Relaxed surfaces of CoRh2S4 (Fd-3m)

Miller indices refer to the conventional cell with roughly a = 9.8 Å. A slab's termination, or an adsorbate's site, needn't be the most stable one. Unless it was free, the lattice is the bulk crystal's, which may come from another functional.

A (100) slab (12 Co, 24 Rh and 48 S atoms, net moment 0.2 μB), relaxed in r2SCAN+rVV10 with the first 30 atoms held:
84
Lattice="6.9147 0 0 0 13.8293 0 0 0 29.0082" pbc="T T F"
Co 3.457 1.729 12.059
Co 3.457 8.643 12.059
S 0 3.574 13.199
S 0 6.798 13.199
S 0 10.489 13.199
S 0 13.713 13.199
Rh 1.729 5.186 13.282
Rh 5.186 5.186 13.282
Rh 1.729 12.101 13.282
Rh 5.186 12.101 13.282
S 3.457 3.574 13.364
S 3.457 6.798 13.364
S 3.457 10.489 13.364
S 3.457 13.713 13.364
Co 0 1.729 14.504
Co 0 8.643 14.504
S 1.845 5.186 15.644
S 5.069 5.186 15.644
S 1.845 12.101 15.644
S 5.069 12.101 15.644
Rh 3.457 0 15.726
Rh 3.457 3.457 15.726
Rh 3.457 6.915 15.726
Rh 3.457 10.372 15.726
S 1.845 1.729 15.809
S 5.069 1.729 15.809
S 1.845 8.643 15.809
S 5.069 8.643 15.809
Co 0 5.186 16.949
Co 0 12.101 16.949
Co 0 12.101 7.594
S 3.457 0.145 8.413
S 0 0.23 8.432
S 0 3.349 8.449
S 0 10.143 8.433
S 3.457 10.227 8.414
Rh 1.776 1.78 8.53
Rh 5.139 1.78 8.53
S 3.457 3.341 8.465
S 0 7.023 8.45
S 3.457 7.032 8.465
Rh 1.775 8.593 8.529
Rh 5.139 8.593 8.529
Co 3.457 12.101 9.614
Co 3.457 5.186 9.651
Rh 0 0.036 10.842
S 1.604 1.738 10.767
S 5.31 1.738 10.767
Rh 0 3.44 10.833
Rh 0 6.932 10.833
S 1.604 8.635 10.767
S 5.31 8.635 10.767
Rh 0 10.337 10.842
S 1.608 5.186 10.927
S 5.307 5.186 10.927
S 1.604 12.101 10.922
S 5.311 12.101 10.922
S 3.457 0.139 18.066
S 3.457 3.328 18.091
S 3.457 7.042 18.088
S 3.457 10.258 18.07
Rh 1.699 1.724 18.18
Rh 5.216 1.724 18.18
Rh 1.702 8.648 18.173
Rh 5.213 8.648 18.173
S 0 10.251 18.238
S 0 0.105 18.299
S 0 3.322 18.25
S 0 7.043 18.26
Co 3.457 12.15 19.296
Co 3.457 5.186 19.391
Rh 0 3.453 20.481
Rh 0 6.855 20.497
Rh 0 10.421 20.468
Rh 0 13.78 20.55
S 1.551 1.68 20.561
S 5.363 1.68 20.561
S 1.57 5.191 20.579
S 5.345 5.191 20.579
S 1.634 8.725 20.593
S 5.281 8.725 20.593
S 1.71 12.01 20.652
S 5.205 12.01 20.652
Co 3.457 10.17 20.805

A (310) slab (14 Co, 28 Rh and 56 S atoms, net moment 0.3 μB), relaxed in r2SCAN+rVV10:
98
Lattice="9.7788 0 0 0 15.4617 0 0 0 25.2675" pbc="T T F"
S 7.049 3.199 7.18
S 7.21 10.995 7.157
Rh 4.841 3 7.709
S 4.857 5.242 7.966
S 9.752 13.286 7.967
Rh 7.209 5.334 8.087
S 9.596 5.456 8.076
Rh 7.54 12.993 8.09
S 5.095 13.256 8.053
Co 6.428 9.494 8.378
Co 8.149 1.815 8.459
S 2.603 0.104 8.795
S 7.421 7.586 8.787
S 2.316 7.808 8.819
S 7.273 15.3 8.803
Rh 0.004 7.675 8.903
Rh 4.918 15.424 8.913
S 0.091 9.936 9.475
Co 1.257 13.941 9.531
Rh 2.507 2.252 9.626
S 0.145 2.41 9.615
Co 3.634 6.181 9.561
Rh 2.391 9.977 9.625
S 4.751 10.145 9.631
S 4.81 2.167 9.686
S 7.4 4.739 10.264
Rh 9.746 4.663 10.34
S 2.549 12.281 10.311
Rh 4.933 12.422 10.3
S 7.285 12.461 10.283
S 2.342 4.528 10.375
S 9.67 6.891 11.001
Rh 7.335 6.939 11.095
Co 8.592 10.774 11.075
S 5.017 14.633 11.063
Rh 7.367 14.671 11.09
Co 6.165 3.096 11.205
S 4.954 7 11.199
S 9.758 14.75 11.196
Rh 4.861 9.276 11.845
S 2.518 9.392 11.804
S 7.496 1.437 11.904
Rh 0.073 1.548 11.868
S 2.423 1.657 11.856
S 7.227 9.172 11.905
S 0.087 3.818 12.549
S 4.807 11.539 12.493
Co 3.677 0 12.634
Co 1.217 7.731 12.634
Rh 2.45 11.598 12.611
Rh 2.45 3.864 12.657
S 0.087 11.644 12.718
S 4.807 3.923 12.775
Rh 4.861 6.186 13.422
S 7.227 6.289 13.363
S 2.423 13.805 13.411
Rh 0.073 13.914 13.399
S 7.496 14.025 13.363
S 2.518 6.069 13.464
S 9.758 0.712 14.071
S 4.954 8.462 14.069
Co 6.165 12.365 14.062
S 5.017 0.828 14.205
Rh 7.367 0.79 14.178
Co 8.592 4.688 14.193
Rh 7.335 8.523 14.172
S 9.67 8.571 14.266
Rh 9.746 10.799 14.927
S 2.342 10.934 14.893
Rh 4.933 3.04 14.967
S 7.285 3.001 14.984
S 2.549 3.181 14.956
S 7.4 10.723 15.003
S 4.751 5.316 15.637
Rh 2.391 5.485 15.642
Rh 2.507 13.209 15.642
S 4.81 13.295 15.581
Co 1.257 1.521 15.736
Co 3.634 9.281 15.706
S 0.145 13.052 15.652
S 0.091 5.525 15.792
Rh 4.918 0.037 16.355
S 2.316 7.654 16.449
Rh 0.004 7.786 16.364
S 7.273 0.162 16.464
S 7.421 7.876 16.481
S 2.603 15.357 16.472
Co 8.149 13.647 16.809
Co 6.428 5.967 16.89
S 5.095 2.206 17.215
Rh 7.54 2.469 17.177
S 9.596 10.005 17.192
Rh 7.209 10.127 17.18
S 9.752 2.175 17.301
S 4.857 10.22 17.302
Rh 4.841 12.462 17.559
S 7.21 4.466 18.111
S 7.049 12.263 18.087

A (100) slab (6 Co, 12 Rh and 24 S atoms, net moment 0.2 μB), relaxed in r2SCAN+rVV10 with the first 14 atoms held:
42
Lattice="6.9147 0 0 0 6.9147 0 0 0 27.8684" pbc="T T F"
Co 5.186 3.457 12.059
S 0.117 0 13.199
S 3.341 0 13.199
Rh 1.729 1.729 13.282
Rh 1.729 5.186 13.282
S 0.117 3.457 13.364
S 3.341 3.457 13.364
Co 5.186 0 14.504
S 1.729 1.845 15.644
S 1.729 5.069 15.644
Rh 0 3.457 15.726
Rh 3.457 3.457 15.726
S 5.186 1.845 15.809
S 5.186 5.069 15.809
Co 1.729 0 7.542
S 3.65 0 8.438
S 6.722 0 8.438
S 3.58 3.457 8.402
S 6.792 3.457 8.402
Rh 5.186 1.792 8.507
Rh 5.186 5.123 8.507
Co 1.729 3.457 9.639
Rh 3.487 0 10.843
Rh 6.885 0 10.843
S 5.186 1.611 10.761
S 5.186 5.303 10.761
S 1.729 1.602 10.927
S 1.729 5.313 10.927
Co 1.729 0 16.921
S 3.579 3.457 18.092
S 6.793 3.457 18.092
S 3.58 0 18.214
S 6.792 0 18.214
Rh 5.186 1.701 18.173
Rh 5.186 5.214 18.173
Co 1.729 3.457 19.373
Rh 0.028 0 20.439
Rh 3.429 0 20.439
S 1.729 1.587 20.499
S 1.729 5.328 20.499
S 5.186 1.575 20.561
S 5.186 5.34 20.561

A (210) slab (10 Co, 20 Rh and 40 S atoms, net moment 1 μB), relaxed in r2SCAN+rVV10 with the first 22 atoms held:
70
Lattice="9.7788 0 0 -4.8894 10.9331 0 0 0 25.4206" pbc="T T F"
Co 6.112 2.733 11.033
S 2.362 1.204 11.543
S -0.082 6.523 11.469
S 7.417 0.983 11.617
Rh 0 1.093 11.58
Rh -2.445 6.56 11.58
S 4.972 6.597 11.691
Co -1.222 10.386 12.127
S 0.082 3.243 12.563
S 2.527 8.857 12.637
Rh 2.445 3.28 12.673
S -2.527 8.636 12.71
Rh 4.889 8.746 12.673
S 4.807 3.317 12.784
Co 1.222 7.106 13.22
S 7.252 5.577 13.73
S 4.807 10.896 13.656
Rh 7.334 0 13.767
S 2.527 5.356 13.804
Rh 4.889 5.467 13.767
S 4.972 0.037 13.877
Co -1.222 3.827 14.313
S 2.887 3.16 7.245
S 7.2 3.337 7.213
Rh 4.974 3.722 7.645
S 2.632 0.066 8.16
S 4.864 5.844 8.266
S 2.329 10.766 8.283
Rh 7.138 5.346 8.352
S -0.228 5.515 8.369
Rh 4.918 0.043 8.542
Co 7.829 1.877 8.761
Rh 2.565 2.165 9.314
S 4.886 2.158 9.308
S -2.373 7.493 9.386
S 2.269 7.718 9.353
Co -3.263 9.511 9.381
S 0.121 2.246 9.527
Rh -0.032 7.6 9.455
Co 3.574 6.081 10.026
S 0.073 9.732 10.411
Rh 2.416 9.787 10.45
S 2.37 4.23 10.507
Rh -0.024 4.392 10.492
S 7.411 4.475 10.46
S 4.757 9.87 10.637
S 4.935 7.648 14.836
Rh -2.322 7.766 14.848
S 7.28 2.072 14.925
Rh 4.923 2.183 14.873
S 2.524 2.313 14.879
S -0.043 7.777 14.892
Co 1.191 0.556 15.397
S 4.715 4.283 15.948
Rh 2.366 4.497 15.884
S -2.283 9.832 15.882
Rh 0.039 9.87 15.947
S 2.354 9.91 15.864
S 0.045 4.536 15.987
Co 6.006 6.021 16.017
Co 3.635 8.238 16.525
Rh 7.456 0.93 16.937
Rh -0.086 6.708 16.852
S 5.126 1.101 16.97
S 2.247 6.553 16.974
S -0.048 0.57 17.272
S -2.384 6.717 17.475
Rh -2.545 8.975 17.909
S 4.953 9.431 17.922
S -0.206 8.76 18.059

A (311) slab (8 Co, 16 Rh and 32 S atoms, net moment 0.2 μB), relaxed in r2SCAN+rVV10 with the first 23 atoms held:
56
Lattice="6.9147 0 0 -3.4573 11.4667 0 0 0 25.4712" pbc="T T F"
S 0.117 1.078 10.781
S 3.341 1.078 10.781
S -1.729 6.916 10.831
S 1.729 6.846 10.98
Co 5.186 4.691 11.224
Rh 1.729 2.606 11.593
Rh 0 8.339 11.593
Rh 3.457 8.339 11.593
Co 5.186 0.521 11.961
S -1.729 9.833 12.205
S 0.117 4.135 12.404
S 3.341 4.135 12.404
S 1.729 9.762 12.355
Rh 1.729 5.733 13.067
S 0.117 7.332 13.729
S 3.341 7.332 13.729
S 1.729 1.704 13.779
S 5.186 1.634 13.928
Co -1.729 10.945 14.173
Rh 0 3.127 14.541
Rh 3.457 3.127 14.541
Rh 1.729 8.861 14.541
Co -1.729 6.776 14.91
Rh 5.186 4.615 7.554
S 5.186 0.771 7.777
S -0.125 6.185 7.904
S 3.583 6.185 7.904
S 1.729 0.652 7.997
Rh -0.022 2.073 8.704
Rh 3.48 2.073 8.704
Rh -1.729 7.674 8.681
Co 1.729 10.3 8.807
Co 1.729 5.713 9.023
S 1.729 3.504 9.404
S 5.186 3.477 9.374
S -0.159 9.334 9.424
S 3.616 9.334 9.424
Rh -1.729 10.978 10.122
S 1.729 4.605 15.135
S 5.186 4.545 15.202
S 0.115 10.363 15.368
S 3.342 10.363 15.368
Rh 5.186 0.484 16
S -0.174 2.143 16.711
S 3.632 2.143 16.711
S 1.729 7.915 16.745
S -1.729 7.813 16.872
Co 1.729 5.722 17.029
Co 1.729 1.163 17.224
Rh 5.186 3.94 17.374
Rh -0.039 9.347 17.38
Rh 3.497 9.347 17.38
S -0.097 5.361 17.922
S 3.554 5.361 17.922
S 1.729 10.765 18.089
S -1.729 10.693 18.231

A (331) slab (10 Co, 20 Rh and 40 S atoms, net moment 2.1 μB), relaxed in r2SCAN+rVV10 with the first 28 atoms held:
70
Lattice="6.9147 0 0 3.4573 15.0702 0 0 0 25.7051" pbc="T T F"
S 3.341 8.012 10.797
S 7.031 8.012 10.797
S 1.729 0.343 10.948
S 5.186 0.504 10.91
Co 5.186 6.742 11.096
Rh 5.186 13.087 11.376
Co 1.729 4.362 11.657
S 8.643 10.601 11.843
S 5.186 10.761 11.805
S 3.574 3.092 11.956
S 6.798 3.092 11.956
Rh 3.457 0.793 12.498
Rh 6.915 0.793 12.498
Rh 8.643 8.328 12.498
S 3.574 13.564 13.04
S 6.798 13.564 13.04
S 5.186 5.895 13.191
S 1.729 6.056 13.154
Co 8.643 12.294 13.339
Rh 5.186 3.569 13.62
Co 5.186 9.915 13.9
S 5.186 1.243 14.048
S 1.729 1.083 14.086
S 3.341 8.645 14.2
S 7.031 8.645 14.2
Rh 3.457 6.345 14.742
Rh 6.915 6.345 14.742
Rh 5.186 13.88 14.742
S 3.418 6.97 7.554
S 6.76 7.158 7.586
S 3.819 14.672 7.941
Rh 4.886 12.633 8.21
Rh 3.357 4.785 8.26
Rh 7.136 5.05 8.402
S 6.814 2.767 8.46
S 3.35 2.458 8.611
Co 5.054 8.055 8.57
S 5.215 10.241 8.56
S 8.647 9.829 8.703
Co 1.476 1.269 8.928
Rh 8.562 7.463 9.084
Co 8.87 13.99 9.336
S 5.178 5.029 9.595
S 6.824 12.711 9.583
S 1.884 5.24 9.786
S 3.498 12.53 9.912
Rh 5.149 2.774 10.187
Rh 3.464 10.286 10.236
Rh 6.931 10.364 10.205
S 3.523 4.071 15.187
S 6.806 4.017 15.349
S 5.188 11.637 15.336
S 8.658 11.493 15.433
Co 1.746 2.768 15.572
Rh 8.649 9.155 15.893
Co 5.165 0.46 16.117
S 1.73 6.823 16.284
S 5.205 6.558 16.365
S 6.878 14.192 16.368
S 3.574 14.358 16.502
Co 5.186 8.758 16.702
Rh 3.556 11.954 16.843
Rh 4.985 4.228 16.883
Rh 6.841 11.895 16.853
S 4.547 2.101 17.531
S 3.369 9.732 17.475
S 7.019 9.673 17.502
S 2.36 1.978 17.592
Rh 5.382 14.795 17.924
S 5.188 12.533 18.495

A (211) slab (12 Co, 24 Rh and 48 S atoms, net moment 1.2 μB), relaxed in r2SCAN+rVV10:
84
Lattice="6.9147 0 0 0 16.9374 0 0 0 26.4512" pbc="T T F"
S 2.602 8.189 7.418
S 0.71 15.387 7.354
S 1.585 4.156 8.146
S 4.79 5.542 8.078
S 5.317 12.667 8.33
Rh 4.718 8.059 8.426
Co 1.901 10.213 8.418
S 1.875 12.449 8.392
Co 2.509 6.234 8.454
Rh 1.472 0.122 8.564
S 6.661 1.357 9.119
S 3.344 1.508 9.106
Rh 3.608 3.856 9.138
Rh 0.196 13.954 9.12
S 6.806 9.671 9.161
Rh 3.529 13.888 9.22
S 3.779 9.847 9.472
Rh 1.388 2.632 9.98
S 5.283 15.296 10.057
S 1.88 15.418 10.086
Co 5.476 5.149 10.241
Rh 5.363 11.267 10.236
Co 5.01 0.591 10.269
S 1.932 7.111 10.476
S 5.301 7.266 10.48
S 3.756 12.71 11.13
Rh 0.153 8.476 11.246
S 0.052 12.752 11.163
S 0.283 4.217 11.263
S 3.689 4.334 11.345
Rh 3.603 8.499 11.388
S 1.769 1.581 12.098
Rh 5.291 14.102 12.142
Rh 1.92 5.622 12.229
S 5.385 9.853 12.178
Co 1.898 11.999 12.203
Co 1.82 16.237 12.186
S 5.228 1.486 12.291
S 1.848 9.766 12.313
Rh 3.514 2.822 13.144
Rh 0.065 2.853 13.176
S 0.295 7.108 13.198
S 3.677 15.463 13.224
S 6.859 15.534 13.194
S 3.465 7.093 13.272
S 1.791 4.155 14.09
Rh 5.238 0.038 14.169
S 5.247 4.098 14.243
Co 5.345 6.365 14.223
S 5.315 12.845 14.169
Rh 1.884 8.487 14.322
Co 5.387 10.607 14.273
S 1.928 12.759 14.294
S 3.584 1.465 15.132
S 6.806 1.507 15.101
Rh 0.146 14.126 15.077
Rh 3.615 14.137 15.219
S 3.543 9.836 15.319
S 0.339 9.884 15.326
S 1.861 15.38 15.999
S 5.389 15.523 15.965
Co 1.697 0.646 16.188
Co 1.735 4.978 16.17
Rh 1.959 11.337 16.228
Rh 5.139 2.866 16.272
S 5.444 7.147 16.323
S 1.929 7.242 16.393
S 0.38 12.783 17.001
Rh 0.169 8.671 17.216
S 3.402 4.1 17.27
Rh 3.759 8.574 17.311
S 3.43 12.889 17.256
S 0.086 4.158 17.406
Rh 5.072 5.446 17.796
Rh 0.108 1.942 17.984
S 5.425 10.116 18.031
Co 5.414 12.345 18.003
Co 6.084 16.403 17.997
S 4.91 1.273 18.15
S 1.957 9.884 18.109
Rh 1.188 14.63 18.095
S 1.322 0.12 18.411
S 4.25 7.069 19.024
S 5.955 14.397 18.975

A (211) slab (12 Co, 24 Rh and 48 S atoms, net moment 0.8 μB), relaxed in r2SCAN+rVV10:
84
Lattice="6.9147 0 0 0 16.9374 0 0 0 26.4512" pbc="T T F"
S 2.621 8.177 7.4
S 0.685 15.405 7.355
S 4.793 5.528 8.094
S 1.591 4.167 8.164
S 5.306 12.665 8.327
Rh 4.734 8.096 8.438
Co 1.885 10.204 8.395
S 1.865 12.452 8.381
Co 2.538 6.235 8.457
Rh 1.465 0.132 8.567
S 6.652 1.367 9.135
S 3.342 1.498 9.123
Rh 3.611 3.837 9.15
Rh 0.186 13.959 9.108
S 6.784 9.647 9.159
Rh 3.518 13.888 9.214
S 3.756 9.848 9.488
Rh 1.383 2.636 9.995
S 5.276 15.297 10.05
S 1.873 15.419 10.079
Rh 5.35 11.263 10.235
Co 5.01 0.586 10.281
Co 5.467 5.151 10.252
S 1.932 7.099 10.48
S 5.3 7.267 10.481
S 3.743 12.711 11.123
S 0.047 12.753 11.152
S 0.274 4.219 11.27
Rh 0.149 8.467 11.254
S 3.693 4.333 11.356
Rh 3.598 8.492 11.393
S 1.774 1.585 12.112
Rh 5.284 14.104 12.128
Rh 1.918 5.612 12.24
S 5.383 9.849 12.178
Co 1.887 11.993 12.188
Co 1.821 16.242 12.177
S 5.233 1.491 12.298
S 1.844 9.764 12.314
Rh 3.522 2.824 13.159
Rh 0.07 2.858 13.196
S 0.29 7.099 13.205
S 3.678 15.473 13.214
S 6.855 15.542 13.169
S 3.462 7.087 13.281
S 1.796 4.156 14.11
Rh 5.246 0.044 14.168
Co 5.338 6.358 14.231
S 5.289 12.844 14.154
S 5.253 4.091 14.265
Rh 1.875 8.482 14.325
Co 5.371 10.61 14.271
S 1.915 12.763 14.278
Rh 0.127 14.133 15.05
S 3.588 1.445 15.14
S 6.837 1.49 15.118
Rh 3.589 14.152 15.199
S 3.53 9.844 15.32
S 0.326 9.877 15.32
S 1.83 15.387 15.959
S 5.383 15.525 15.967
Co 1.738 0.626 16.191
Co 1.735 4.981 16.185
Rh 1.919 11.338 16.213
Rh 5.126 2.835 16.293
S 5.416 7.157 16.321
S 1.906 7.247 16.394
S 0.32 12.769 16.941
Rh 0.137 8.677 17.214
S 3.407 4.089 17.275
Rh 3.727 8.582 17.318
S 3.354 12.958 17.288
S 0.098 4.2 17.457
Rh 5.056 5.46 17.798
Rh 0.217 1.954 17.867
S 5.394 10.12 18.047
Co 5.378 12.382 18.025
Rh 1.314 14.489 18.023
Co 6.177 16.372 17.991
S 1.923 9.895 18.106
S 5.022 1.302 18.179
S 1.418 0.119 18.399
S 4.224 7.078 19.024
S 6.092 14.411 19.013

A (100) slab (24 Co, 48 Rh and 96 S atoms, net moment 0.2 μB), relaxed in r2SCAN+rVV10 with the first 60 atoms held:
168
Lattice="13.8293 0 0 0 13.8293 0 0 0 29.0082" pbc="T T F"
Co 1.729 3.457 12.059
Co 8.643 3.457 12.059
Co 1.729 10.372 12.059
Co 8.643 10.372 12.059
S 3.574 0 13.199
S 6.798 0 13.199
S 10.489 0 13.199
S 13.713 0 13.199
S 3.574 6.915 13.199
S 6.798 6.915 13.199
S 10.489 6.915 13.199
S 13.713 6.915 13.199
Rh 5.186 1.729 13.282
Rh 12.101 1.729 13.282
Rh 5.186 5.186 13.282
Rh 12.101 5.186 13.282
Rh 5.186 8.643 13.282
Rh 12.101 8.643 13.282
Rh 5.186 12.101 13.282
Rh 12.101 12.101 13.282
S 3.574 3.457 13.364
S 6.798 3.457 13.364
S 10.489 3.457 13.364
S 13.713 3.457 13.364
S 3.574 10.372 13.364
S 6.798 10.372 13.364
S 10.489 10.372 13.364
S 13.713 10.372 13.364
Co 1.729 0 14.504
Co 8.643 0 14.504
Co 1.729 6.915 14.504
Co 8.643 6.915 14.504
S 5.186 1.845 15.644
S 12.101 1.845 15.644
S 5.186 5.069 15.644
S 12.101 5.069 15.644
S 5.186 8.76 15.644
S 12.101 8.76 15.644
S 5.186 11.984 15.644
S 12.101 11.984 15.644
Rh 0 3.457 15.726
Rh 3.457 3.457 15.726
Rh 6.915 3.457 15.726
Rh 10.372 3.457 15.726
Rh 0 10.372 15.726
Rh 3.457 10.372 15.726
Rh 6.915 10.372 15.726
Rh 10.372 10.372 15.726
S 1.729 1.845 15.809
S 8.643 1.845 15.809
S 1.729 5.069 15.809
S 8.643 5.069 15.809
S 1.729 8.76 15.809
S 8.643 8.76 15.809
S 1.729 11.984 15.809
S 8.643 11.984 15.809
Co 5.186 0 16.949
Co 12.101 0 16.949
Co 5.186 6.915 16.949
Co 12.101 6.915 16.949
S 0.252 0 8.278
S 10.107 0 8.292
S 0.252 6.915 8.278
S 10.107 6.915 8.292
S 3.357 0 8.447
S 7 0 8.448
S 10.189 3.457 8.45
S 3.357 6.915 8.447
S 7 6.915 8.448
S 10.189 10.372 8.45
Rh 8.587 1.77 8.545
S 0.17 3.458 8.456
S 3.336 3.458 8.451
S 7.023 3.457 8.453
Rh 8.587 5.145 8.545
Rh 8.587 8.685 8.545
S 0.17 10.372 8.456
S 3.336 10.372 8.451
S 7.023 10.372 8.453
Rh 8.587 12.059 8.545
Rh 1.77 1.77 8.55
Rh 1.77 5.145 8.55
Rh 1.77 8.685 8.55
Rh 1.77 12.06 8.55
Co 12.098 0 9.11
Co 12.098 6.915 9.11
Co 12.093 3.457 9.536
Co 12.093 10.372 9.536
Co 5.179 3.457 9.648
Co 5.179 10.372 9.648
Rh 3.452 0 10.835
Rh 6.907 0 10.832
S 1.767 1.613 10.777
S 8.591 1.615 10.774
S 12.092 1.633 10.824
S 1.767 5.301 10.777
S 8.591 5.3 10.774
S 12.092 5.282 10.824
Rh 3.452 6.915 10.835
Rh 6.907 6.915 10.832
S 1.767 8.528 10.777
S 8.591 8.53 10.774
S 12.092 8.548 10.824
S 1.767 12.216 10.777
S 8.591 12.215 10.774
S 12.092 12.197 10.824
Rh 0.117 0 10.875
Rh 10.244 0 10.869
S 5.181 1.615 10.931
S 5.181 5.299 10.931
Rh 0.117 6.915 10.875
Rh 10.244 6.915 10.869
S 5.181 8.53 10.931
S 5.181 12.214 10.931
S 10.285 0 18.137
Rh 8.66 1.621 18.127
S 0.137 3.457 18.086
S 3.327 3.457 18.084
Rh 8.66 5.294 18.126
S 10.285 6.914 18.138
Rh 8.66 8.535 18.126
S 0.137 10.372 18.086
S 3.327 10.372 18.084
Rh 8.66 12.209 18.127
S 3.338 0 18.242
S 7.029 0 18.205
Rh 1.735 1.703 18.178
S 6.978 3.457 18.161
S 10.306 3.457 18.163
Rh 1.736 5.211 18.178
S 3.338 6.915 18.242
S 7.029 6.914 18.205
Rh 1.735 8.618 18.178
S 6.978 10.372 18.161
S 10.306 10.372 18.163
Rh 1.735 12.126 18.178
S 0.12 0 18.272
S 0.12 6.914 18.272
Co 5.125 3.457 19.411
Co 12.176 3.458 19.423
Co 5.124 10.372 19.411
Co 12.176 10.372 19.423
Co 8.598 3.457 19.859
Co 8.599 10.372 19.858
Rh 6.842 0 20.429
Rh 10.442 0 20.365
Rh 6.842 6.915 20.429
Rh 10.442 6.915 20.365
Rh 0.001 0 20.503
Rh 3.461 0 20.469
S 5.169 1.581 20.537
S 5.169 5.333 20.537
Rh 0.001 6.915 20.503
Rh 3.461 6.915 20.469
S 5.169 8.496 20.537
S 12.11 8.495 20.548
S 5.169 12.248 20.537
S 12.11 12.249 20.549
S 1.729 1.592 20.568
S 12.11 1.581 20.55
S 1.729 5.323 20.568
S 12.11 5.334 20.55
S 1.73 8.507 20.568
S 1.729 12.237 20.568
S 8.645 1.508 20.74
S 8.645 5.407 20.74
S 8.645 8.423 20.741
S 8.645 12.321 20.74

A (331) slab (20 Co, 40 Rh and 80 S atoms, net moment 2.4 μB), relaxed in r2SCAN+rVV10:
140
Lattice="13.8293 0 0 3.4573 15.0702 0 0 0 25.5571" pbc="T T F"
S 1.493 0.945 7.74
S 10.314 8.562 7.742
S 13.959 8.651 7.657
S 6.003 0.893 7.789
S 8.159 1.115 7.794
S 3.386 8.385 7.767
S 7.039 8.395 7.76
S 13.423 1.626 8.249
Rh 5.178 13.905 8.427
Rh 12.076 14.027 8.398
Co 12.146 9.431 8.623
S 6.741 4.052 8.743
S 10.374 4.186 8.748
Rh 10.116 6.474 8.694
Rh 14.123 6.62 8.731
Co 5.22 9.273 8.668
S 3.367 3.978 8.777
S 13.812 4.409 8.824
Rh 3.606 6.311 8.777
Rh 6.631 6.35 8.76
S 12.146 11.66 8.832
S 15.638 11.343 8.928
S 5.244 11.537 8.926
S 8.682 11.345 8.981
Rh 5.071 2.515 9.061
Co 1.52 2.809 9.069
Co 8.603 2.87 9.219
Rh 15.548 8.987 9.349
Rh 8.676 8.965 9.391
Co 5.305 0.105 9.731
Co 12.264 0.443 9.67
S 12.083 6.704 9.854
S 13.85 14.235 9.884
S 3.593 14.132 10.039
S 6.836 14.208 9.98
S 8.453 6.715 10.103
S 10.597 14.108 10.079
S 1.891 6.766 10.184
S 5.138 6.969 10.234
Rh 12.078 4.412 10.421
Rh 13.9 11.906 10.422
Rh 5.128 4.796 10.518
Rh 3.477 11.87 10.509
Rh 6.986 11.903 10.517
Rh 10.42 11.854 10.498
S 7.062 9.634 11.039
S 13.932 9.604 11.012
S 3.33 9.601 11.051
S 10.265 9.556 11.067
S 5.183 1.742 11.212
S 1.702 1.96 11.174
S 12.089 2.123 11.184
S 8.678 1.964 11.256
Co 12.104 8.351 11.389
Co 5.208 8.545 11.573
Rh 5.205 14.699 11.632
Rh 12.202 14.687 11.629
S 15.554 12.162 12.046
S 12.209 12.336 12.018
Co 1.69 5.891 12.12
Co 8.597 5.891 12.104
S 8.727 12.185 12.089
S 5.22 12.362 12.083
S 3.556 4.664 12.226
S 6.696 4.683 12.237
S 10.497 4.687 12.186
S 13.643 4.687 12.199
Rh 3.447 2.367 12.701
Rh 6.926 2.381 12.772
Rh 10.396 2.406 12.835
Rh 13.834 2.399 12.766
Rh 8.636 9.925 12.775
Rh 15.559 9.911 12.75
S 0.175 0.126 13.339
S 3.331 0.086 13.344
S 7.165 0.079 13.312
S 10.312 0.109 13.316
Co 15.624 13.927 13.4
S 5.098 7.49 13.532
S 12.049 7.492 13.453
S 8.534 7.668 13.477
S 15.567 7.656 13.479
Co 8.705 13.972 13.452
Rh 5.112 5.143 13.919
Rh 12.073 5.155 13.906
Co 12.08 11.285 13.972
Co 5.173 11.499 14.142
S 5.168 2.791 14.286
S 8.663 3.023 14.328
S 1.751 2.667 14.351
S 12.135 2.824 14.362
S 3.345 10.219 14.453
S 10.219 10.215 14.518
S 13.969 10.235 14.462
S 7.008 10.291 14.468
Rh 10.289 7.948 15.036
Rh 13.813 7.972 15.015
Rh 12.199 15.024 15.028
Rh 1.757 0.37 15.106
Rh 3.398 7.928 15.114
Rh 6.841 8.003 15.092
S 12.179 12.852 15.312
S 15.425 13.069 15.339
S 8.864 13.125 15.426
S 6.703 5.722 15.487
S 13.689 5.716 15.492
S 3.433 5.593 15.639
S 10.446 5.64 15.564
S 5.209 13.185 15.652
Co 8.536 4.649 15.823
Co 1.56 4.34 15.863
Rh 15.627 10.837 16.148
Rh 8.574 10.887 16.163
Co 5.246 1.856 16.322
Co 12.323 1.958 16.461
Rh 8.78 2.24 16.472
S 12.049 8.315 16.607
S 8.6 8.509 16.582
S 15.487 8.491 16.59
Co 5.216 10.208 16.644
S 13.864 0.358 16.743
S 3.463 0.543 16.797
S 7.119 0.695 16.794
S 10.486 0.778 16.758
S 5.106 8.067 16.794
Rh 3.2 13.192 16.782
Rh 7.18 13.302 16.807
Rh 10.678 13.47 16.779
Rh 13.724 13.511 16.758
Co 12.09 10.58 16.89
Rh 12.11 5.942 17.109
Rh 5.196 5.741 17.152
S 14.231 3.149 17.274
S 3.559 11.12 17.671
S 6.819 11.232 17.683
S 5.688 3.584 17.764
S 7.841 3.842 17.76
S 12.334 3.828 17.794
S 10.237 11.435 17.789
S 13.971 11.435 17.766
